Relaxed structures: amorphous B53Y23Si19Al5 oxynitride with 43% N

A learned potential made each cell by melting and quenching, and DFT then relaxed it at 0 K.

A cell of the glass, with its volume free (Al2B22N24O31Si8Y10), relaxed in r2SCAN+rVV10:
97
Lattice="10.4194 0 0 0 10.4194 0 0 0 10.4194" pbc="T T T"
N 9.496 8.613 0.093
B 4.816 9.445 0.095
B 0.392 9.24 0.213
O 6.149 2.603 0.386
O 1.455 5.625 0.501
N 9.138 3.81 0.579
O 7.635 6.489 0.742
N 5.192 8.242 0.69
Si 6.592 1.124 0.92
Si 2.187 4.214 0.926
O 8.134 0.67 1.028
O 1.303 8.549 1.018
Y 10.055 1.75 1.11
Y 7.438 8.695 1.501
B 6.862 5.849 1.724
Y 10.393 6.773 1.686
B 4.757 7.261 1.656
O 1.231 3.21 1.799
O 3.46 4.593 1.814
B 8.66 3.965 1.887
O 3.376 7.304 1.939
O 3.755 1.911 2.12
O 7.373 4.594 2.151
N 5.592 6.237 2.228
Y 5.277 3.592 2.419
N 5.996 1.162 2.508
B 4.5 0.961 2.66
O 8.661 7.502 2.906
O 0.476 0.588 3.09
N 9.34 3.408 3.082
Y 2.155 9.219 3.131
Si 0.592 3.751 3.261
O 1.023 5.318 3.273
O 4.094 10.281 3.379
O 0.398 7.967 3.6
B 6.684 0.611 3.685
N 7.099 9.657 3.699
Y 3.205 5.933 3.753
B 9.488 8.041 3.874
N 1.275 2.827 4.516
O 4.292 3.66 4.465
O 3.252 7.883 4.477
Si 0.692 1.211 4.577
N 6.775 1.493 4.813
N 6.482 4.525 4.844
B 7.768 9.302 4.928
O 8.969 8.635 5.002
Y 8.277 3.146 5.115
Y 5.013 8.971 5.06
O 1.795 0.209 5.314
O 6.329 7.276 5.314
Al 2.829 3.184 5.395
B 5.34 3.898 5.396
O 9.815 1.312 5.581
O 8.67 5.8 5.633
Si 6.974 5.898 5.675
O 2.636 4.923 5.814
B 7.125 0.9 6.049
N 7.192 9.853 6.207
N 3.484 1.93 6.508
Si 2.809 0.39 6.649
O 3.928 9.693 6.726
N 5.192 3.639 6.827
B 1.745 5.136 6.801
N 0.852 6.262 6.801
Si 9.646 5.799 6.925
O 7.712 1.732 7.015
Al 9.323 1.028 7.278
O 6.778 5.526 7.298
B 4.485 2.456 7.366
B 7.811 9.362 7.44
O 9.53 4.17 7.452
B 5.963 4.458 7.726
N 1.524 4.021 7.782
N 9.157 9.747 7.833
B 0.257 3.362 7.952
B 0.609 7.059 8.011
N 1.889 0.373 8.099
N 9.53 6.855 8.31
O 7.356 8.409 8.378
N 10.352 2.053 8.475
N 4.879 1.949 8.717
O 1.412 7.829 8.716
B 0.81 0.951 8.822
O 3.226 5.389 8.84
B 2.484 4.259 8.858
Si 8.978 8.427 8.905
N 6.11 4.162 9.086
B 4.716 0.671 9.401
B 2.301 10.307 9.382
B 5.696 2.901 9.493
Y 8.095 5.057 9.529
N 3.662 10.042 9.735
O 2.444 3.399 9.957
N 0.936 0.117 10.107
Y 2.924 7.15 10.079
N 5.768 0.118 10.258

A cell of the glass, with its volume free (Al2B22N23O31Si8Y9), relaxed in r2SCAN+rVV10:
95
Lattice="10.6006 0 0 0 10.6006 0 0 0 10.6006" pbc="T T T"
O 4.309 6.412 0.095
Si 6.859 8.038 0.236
Si 8.608 1.649 0.311
Al 5.776 5.267 0.334
Y 2.646 4.97 0.386
N 9.691 2.938 0.669
N 3.501 10.102 0.733
O 7.902 9.035 1.077
B 2.282 10.115 1.098
B 4.371 7.253 1.208
N 5.478 8.114 1.28
N 0.923 10.169 1.341
N 7.679 0.966 1.566
O 9.824 6.022 1.587
B 10.562 2.893 1.735
Y 5.522 2.51 1.828
B 7.414 10.204 1.824
N 6.321 4.622 1.925
O 3.33 3.415 2.106
N 0.98 4.006 2.051
O 3.479 6.905 2.22
B 0.372 9.531 2.559
B 2.157 3.321 2.736
O 10.475 1.935 2.757
Si 10.451 5.118 2.774
N 7.131 6.856 2.944
Si 6.08 8.151 2.926
B 6.75 5.453 3.006
Y 9.09 7.814 3.008
N 0.839 8.317 3.033
N 6.741 9.78 3.07
O 9.752 9.958 3.064
O 9.308 4.273 3.533
B 3.601 7.357 3.571
O 6.059 1.453 3.66
Y 8.497 1.044 3.831
B 1.259 7.276 3.792
B 5.877 0.123 3.919
O 1.879 2.567 3.867
O 0.386 6.129 3.949
B 0.607 2.025 3.972
N 4.77 8.019 3.981
O 6.886 4.877 4.302
N 2.53 7.198 4.493
Si 8.265 4.248 4.813
N 5.075 10.265 4.977
O 10.558 1.608 5.053
B 4.6 8.931 5.109
O 8.088 2.69 5.192
O 8.979 7.95 5.213
B 9.147 9.133 5.848
O 8.147 10.135 5.806
B 2.737 7.631 5.88
N 9.09 4.912 6.16
N 3.784 8.545 6.259
N 10.318 9.218 6.664
B 0.774 10 6.735
Y 10.307 6.83 6.767
N 1.835 0.176 6.92
Y 4.154 0.267 6.881
Y 9.639 2.631 6.892
O 1.904 7.148 6.898
B 7.716 0.126 7.045
B 8.251 5.069 7.327
O 6.446 10.322 7.514
O 8.447 1.025 7.647
O 7.95 6.441 7.602
O 6.021 2.679 8.147
O 5.321 6.528 8.105
N 0.84 2.719 8.158
Si 1.688 1.242 8.252
N 8.099 4.055 8.306
N 3.174 2.138 8.387
B 2.143 3.279 8.459
Y 3.516 7.602 8.509
Si 6.761 6.939 8.63
B 5.985 9.63 8.64
B 7.209 3.01 8.719
O 2.392 4.501 8.974
N 4.608 9.842 9.042
O 10.343 6.394 9.095
N 6.814 8.587 9.195
Al 4.717 2.526 9.292
O 1.298 0.246 9.474
B 0.534 7.359 9.73
O 10.519 8.599 9.925
O 7.496 2.433 9.985
O 1.834 7.109 10.048
O 9.412 0.4 10.223
Y 9.069 4.972 10.302
N 7.142 6.375 10.263
B 4.351 10.569 10.302
O 4.795 3.893 10.4
Si 0.159 10.147 10.376
O 4.942 1.228 10.507

A cell of the glass, with its volume free (Al2B22N24O31Si8Y10), relaxed in r2SCAN+rVV10:
97
Lattice="10.3604 0 0 0 10.3604 0 0 0 10.3604" pbc="T T T"
N 6.488 8.056 0.2
Si 3.264 8.807 0.164
O 0.028 0.154 0.499
B 1.367 0.172 0.574
O 5.01 5.969 0.64
O 2.25 3.57 0.967
B 5.379 2.327 1.147
N 2.192 7.84 1.083
Y 10.266 7.951 1.086
Y 8.98 1.839 1.211
N 4.448 9.536 1.151
N 7.639 10.145 1.217
B 7.285 4.066 1.261
Si 6.11 9.244 1.367
N 2.044 0.515 1.822
N 6.011 3.49 1.763
O 0.244 5.92 1.919
O 4.487 1.73 1.984
B 2.809 7.084 1.966
Si 3.707 0.351 2.127
B 4.973 6.066 2.05
N 8.202 4.452 2.306
B 7.91 9.323 2.477
N 3.699 6.406 2.682
O 9.102 8.808 2.819
N 0.019 1.495 2.935
B 1.385 1.171 2.956
B 5.419 4.171 2.956
Si 9.652 5.193 2.992
N 6.023 5.667 2.994
N 6.559 9.031 3.014
Y 2.322 3.963 3.093
B 7.482 5.46 3.129
O 8.165 1.648 3.635
O 3.913 10.297 3.71
N 4.379 3.911 3.816
B 9.493 1.387 4.002
O 0.202 4.294 4.035
N 8.489 6.069 3.969
N 2.203 1.658 4.079
O 0.894 7.609 4.215
B 3.275 0.835 4.542
B 7.192 2.123 4.53
O 6.086 1.34 4.735
Al 6.184 9.857 4.653
Y 4.732 6.88 4.804
O 7.324 3.343 5.112
Y 9.218 7.906 5.099
B 1.333 6.867 5.242
O 9.767 0.996 5.332
O 7.85 9.648 5.288
O 2.671 6.758 5.651
N 5.063 8.896 5.766
O 3.609 0.901 5.901
Y 5.078 3.288 5.864
Y 8.932 4.737 5.965
Y 1.354 1.995 6.229
O 5.642 5.516 6.22
O 0.407 6.333 6.166
Si 8.69 0.137 6.428
O 2.877 3.603 6.704
O 7.775 6.456 6.708
Si 4.345 9.956 6.824
O 7.712 1.165 7.103
O 10.005 3.09 7.168
B 6.511 6.113 7.166
N 9.635 9.314 7.17
O 2.911 9.369 7.553
O 5.929 2.996 7.826
Y 2.242 7.121 7.795
B 2.717 4.226 7.917
O 5.202 0.29 7.988
O 1.51 0.922 7.977
O 3.461 5.293 8.315
Al 6.521 1.42 8.424
B 9.618 8.702 8.424
N 6.101 6.182 8.539
B 2.177 10.258 8.455
Si 0.015 3.658 8.626
N 9.46 5.078 8.747
N 1.689 3.795 8.847
N 0.192 7.556 8.806
B 9.681 6.487 9.097
O 3.998 7.831 9.417
Y 5.353 4.157 9.465
N 8.592 8.949 9.542
O 7.923 1.032 9.598
Si 5.43 7.036 9.745
B 8.371 5.15 9.757
N 2.226 9.952 9.85
B 7.827 7.827 10.027
N 8.556 6.597 10.077
B 8.102 10.168 10.14
O 5.54 2.008 10.206
O 0.077 3.012 10.217
B 1.497 3.473 10.251
N 7.582 4.11 10.256

A cell of the glass, with its volume free (Al3B24N25O34Si8Y10), relaxed in r2SCAN+rVV10:
104
Lattice="10.7126 0 0 0 10.7126 0 0 0 10.7126" pbc="T T T"
N 1.052 5.983 0.007
O 9.688 7.957 0.229
O 2.157 1.558 0.26
Si 2.683 5.767 0.366
N 6.35 4.17 0.626
N 8.924 4.405 0.576
O 5.158 2.051 0.698
Si 8.856 2.678 0.768
B 7.539 4.884 0.798
O 1.951 8.73 0.795
O 3.091 4.327 1.061
N 3.687 6.957 1.082
B 6.933 7.556 1.087
B 3.311 8.278 1.244
O 10.524 10.414 1.316
N 7.355 6.22 1.638
Y 10.299 6.245 1.598
N 4.031 9.449 1.831
B 5.325 1.483 1.912
N 6.495 8.647 1.862
Si 0.959 9.436 1.89
B 5.483 9.577 1.893
O 5.956 0.248 2.052
N 8.54 1.915 2.22
Y 8.206 10.404 2.15
Y 4.828 4.681 2.253
B 3.328 10.287 2.796
O 0.225 8.372 2.851
O 1.942 10.311 2.854
O 4.892 2.179 3.031
N 0.375 4.257 3.168
Si 7.593 5.843 3.269
B 9.062 1.941 3.503
B 1.364 5.095 3.473
O 9.172 5.638 3.639
N 2.142 6.121 3.6
B 9.818 4.334 3.729
O 6.875 4.448 3.692
O 8.47 8.878 3.719
N 3.961 0.145 3.981
B 3.364 6.643 4.015
O 4.51 5.862 4.134
O 9.371 0.757 4.172
B 4.45 1.446 4.204
N 9.017 3.264 4.25
O 7.01 7.002 4.264
B 7.522 8.285 4.405
B 7.55 3.463 4.505
O 3.592 7.934 4.51
Y 10.42 9.517 4.739
Al 3.467 9.558 5.199
N 4.459 2.237 5.435
N 6.941 2.741 5.491
O 7.054 8.768 5.653
O 1.778 9.715 5.7
B 5.586 3.087 5.84
Y 5.233 7.098 5.912
O 9.353 8.071 6.077
B 1.475 0.255 6.253
O 2.482 1.152 6.284
B 3.273 2.27 6.271
Y 9.253 2.249 6.396
B 8.029 8.279 6.516
O 4.5 9.226 6.535
N 0.127 0.441 6.618
N 5.324 4.254 6.707
O 0.3 3.656 6.869
B 3.898 4.502 6.938
N 2.887 3.462 7.009
O 3.531 5.885 7.081
B 1.43 3.354 7.575
B 9.507 7.689 7.668
N 7.976 7.805 7.806
O 8.779 0.58 8.022
O 8.362 3.433 7.953
Al 6.675 4.015 8.11
O 10.211 6.587 8.139
O 10.173 8.904 8.122
Si 10.251 10.542 8.066
N 5.345 7.329 8.385
Si 3.825 6.634 8.552
Y 4.468 9.573 8.567
O 4.016 1.088 8.674
O 2.856 7.936 8.741
O 6.19 0.357 8.936
B 5.312 1.461 8.865
N 1.25 2.97 8.948
O 7.244 5.487 8.907
Si 6.926 7.07 8.946
Y 9.985 4.565 8.967
N 5.683 2.84 9.182
N 0.421 0.003 9.522
Al 7.816 0.685 9.486
O 3.481 5.423 9.576
Y 0.824 7.947 9.601
Si 0.888 1.661 10.003
Y 3.39 2.985 9.954
N 7.312 7.876 10.398
B 8.573 8.674 10.542
N 8.658 10.133 10.519
N 10.01 1.747 10.649
O 7.515 2.09 10.58
B 6.228 2.882 10.618
B 10.052 0.157 10.695

A cell of the glass, with its volume free (Al2B23N25O33Si9Y10), relaxed in r2SCAN+rVV10:
102
Lattice="10.5943 0 0 0 10.5943 0 0 0 10.5943" pbc="T T T"
O 8.584 6.245 0.188
O 5.893 3.694 0.411
N 4.7 6.205 0.536
O 1.129 8 0.618
O 4.574 10.295 0.585
Si 1.395 6.31 0.771
N 9.565 1.412 0.867
O 4.142 2.218 0.978
B 9.282 5.464 1.035
B 4.787 3.401 1.221
O 0.037 5.617 1.364
B 3.833 5.66 1.477
N 8.839 9.623 1.63
B 9.561 0.226 1.717
Y 6.63 5.759 1.665
O 7.21 7.911 1.663
O 8.644 4.496 1.78
B 1.24 8.692 1.817
N 1.993 10.002 1.759
N 2.563 6.133 1.906
Si 3.742 9.952 1.929
N 4.35 4.35 2.192
O 4.169 8.506 2.388
B 8.157 8.601 2.379
B 1.353 0.4 2.623
O 0.013 0.5 2.749
Y 9.953 2.989 2.819
O 0.732 8.203 2.96
N 4.272 0.353 3.19
B 5.2 8.315 3.262
O 2.081 1.313 3.386
O 5.386 6.999 3.431
O 8.3 1.796 3.451
O 1.822 3.987 3.537
B 3.477 1.405 3.605
Si 3.442 3.998 3.668
N 8.376 8.101 3.84
B 5.444 0.076 3.994
Y 1.747 6.195 4.019
N 5.927 9.323 4.007
N 6.849 5.276 4.059
Al 10.155 8.24 4.301
N 3.962 2.488 4.42
Si 5.369 5.96 4.695
O 10.247 6.506 4.737
N 6.041 1.139 4.761
B 7.177 4.104 4.792
N 3.823 5.227 4.774
Al 8.559 5.924 4.787
Si 7.772 1.256 4.863
N 8.668 4.04 4.92
Si 7.377 8.982 4.937
B 5.384 2.395 4.962
O 0.073 2.635 5.047
O 8.269 10.332 5.159
B 9.398 2.904 5.441
O 2.211 7.903 5.373
O 0.254 9.366 5.485
N 6.121 3.466 5.61
B 1.636 9.137 5.624
Y 1.865 1.637 5.883
O 2.471 10.134 6.012
N 8.599 1.962 6.21
N 5.486 6.676 6.217
N 7.904 6.139 6.636
B 6.803 7.11 6.59
N 7.191 8.532 6.575
Y 4.307 4.558 7.104
Y 3.685 8.075 7.131
O 3.263 2.504 7.389
Y 7.838 3.727 7.396
B 9.094 6.238 7.429
O 5.109 9.634 7.357
Y 9.444 0.239 7.472
B 0.536 4.945 7.479
B 6.428 9.52 7.499
N 1.847 4.849 7.59
N 9.81 4.997 7.575
N 0.945 1.202 8.015
O 1.212 8.187 8.004
O 9.444 7.392 8.127
B 10.52 8.218 8.392
N 7.297 10.306 8.396
O 4.131 6.217 8.455
Si 2.238 2.092 8.614
O 6.04 3.901 8.638
B 7.07 0.963 9.027
N 8.319 1.84 9.141
B 1.905 4.71 9.06
O 10.114 9.307 9.19
O 6.161 7.679 9.439
O 3.542 8.389 9.508
O 3.09 1 9.578
N 5.879 1.633 9.595
O 2.15 3.451 9.59
Y 1.786 9.662 9.578
B 5.984 3.111 9.722
Si 4.649 7.135 9.738
O 1.614 5.77 9.865
Y 8.032 8.39 10.162
B 8.953 1.667 10.312
Si 4.502 1.108 10.408

A cell of the glass, with its volume free (Al2B24N25O34Si8Y11), relaxed in r2SCAN+rVV10:
104
Lattice="10.7174 0 0 0 10.7174 0 0 0 10.7174" pbc="T T T"
B 1.238 5.61 0.064
Si 5.856 8.569 0.116
N 0.298 9.992 0.429
B 0.87 3.778 0.557
B 1.736 10.164 0.644
N 0.082 4.955 0.682
B 7.054 6.244 0.78
O 4.511 7.809 0.772
O 0.813 2.468 0.889
B 5.831 4.214 1.158
O 8.241 5.776 1.242
Si 7.725 10.384 1.186
O 7.145 1.221 1.316
N 5.799 5.708 1.409
N 6.419 9.372 1.47
O 4.395 0.862 1.572
B 4.839 6.804 1.704
Si 9.737 5.563 1.85
Y 2.949 2.617 1.907
N 2.191 10.003 2.012
Si 5.752 1.598 2.118
N 5.398 3.283 2.137
O 10.449 6.95 2.288
O 8.735 10.168 2.51
Y 0.007 9.007 2.552
Y 4.487 9.462 2.703
O 4.449 7.05 2.98
B 2.286 0.02 3.235
O 9.833 4.643 3.198
O 1.956 1.338 3.499
N 3.011 4.086 3.539
O 5.723 0.907 3.624
Y 5.105 5.01 3.754
O 8.765 7.587 4.134
Si 8.431 10.403 4.149
O 7.28 4.963 4.159
O 1.287 8.142 4.234
N 2.912 10.047 4.414
N 8.011 1.219 4.54
B 2.299 4.679 4.495
Y 8.683 3.32 4.556
O 9.971 9.969 4.598
Y 10.583 6.434 4.653
B 6.546 1.31 4.822
B 7.657 7.932 4.801
N 7.239 9.315 4.843
B 1.859 9.171 4.89
O 6.256 2.751 5.117
B 7.692 5.72 5.2
N 1.666 5.337 5.458
N 6.931 6.901 5.554
Y 2.197 1.077 5.804
O 8.857 5.327 5.845
B 6.197 9.744 5.757
B 5.175 3.121 5.866
N 6.041 0.428 6.008
O 4.969 4.481 6.035
O 1.189 9.696 6.028
B 10.503 10.105 5.952
O 10.658 0.862 6.16
N 4.279 2.134 6.41
N 5.359 8.829 6.508
O 9.612 2.927 6.561
B 4.825 0.807 6.661
B 9.836 1.64 6.958
Si 6.116 7.37 6.957
O 9.661 9.411 6.964
O 0.077 7.266 7.08
B 4.104 9.254 7.187
Y 2.329 6.409 7.318
O 3.179 8.353 7.497
N 3.95 10.689 7.48
B 4.91 4.819 7.603
O 5.158 6.262 7.631
B 10.283 8.367 7.682
Y 9.628 4.766 7.913
Al 3.693 2.554 8.105
O 5.982 3.957 8.136
N 3.551 4.464 8.14
O 7.202 7.937 8.13
N 9.348 1.077 8.175
Y 7.641 10.264 8.333
O 0.956 4.996 8.374
N 1.89 2.374 8.458
B 8.686 2.112 8.943
Si 2.115 4.016 8.939
O 8.415 6.068 8.954
O 7.316 1.894 9.066
B 7.567 7.035 9.207
N 10.398 8.589 9.161
Si 6.035 2.908 9.409
Al 4.108 0.165 9.457
N 4.7 1.906 9.476
O 9.428 3.09 9.48
O 5.436 9.637 9.646
Y 0.461 1.304 9.74
B 0.588 7.743 9.775
N 1.437 6.919 10.294
B 9.941 9.568 10.281
O 2.508 10.63 10.276
N 6.906 7.256 10.448
N 8.585 10.026 10.436
O 6.399 3.85 10.68
N 2.108 4.356 10.653
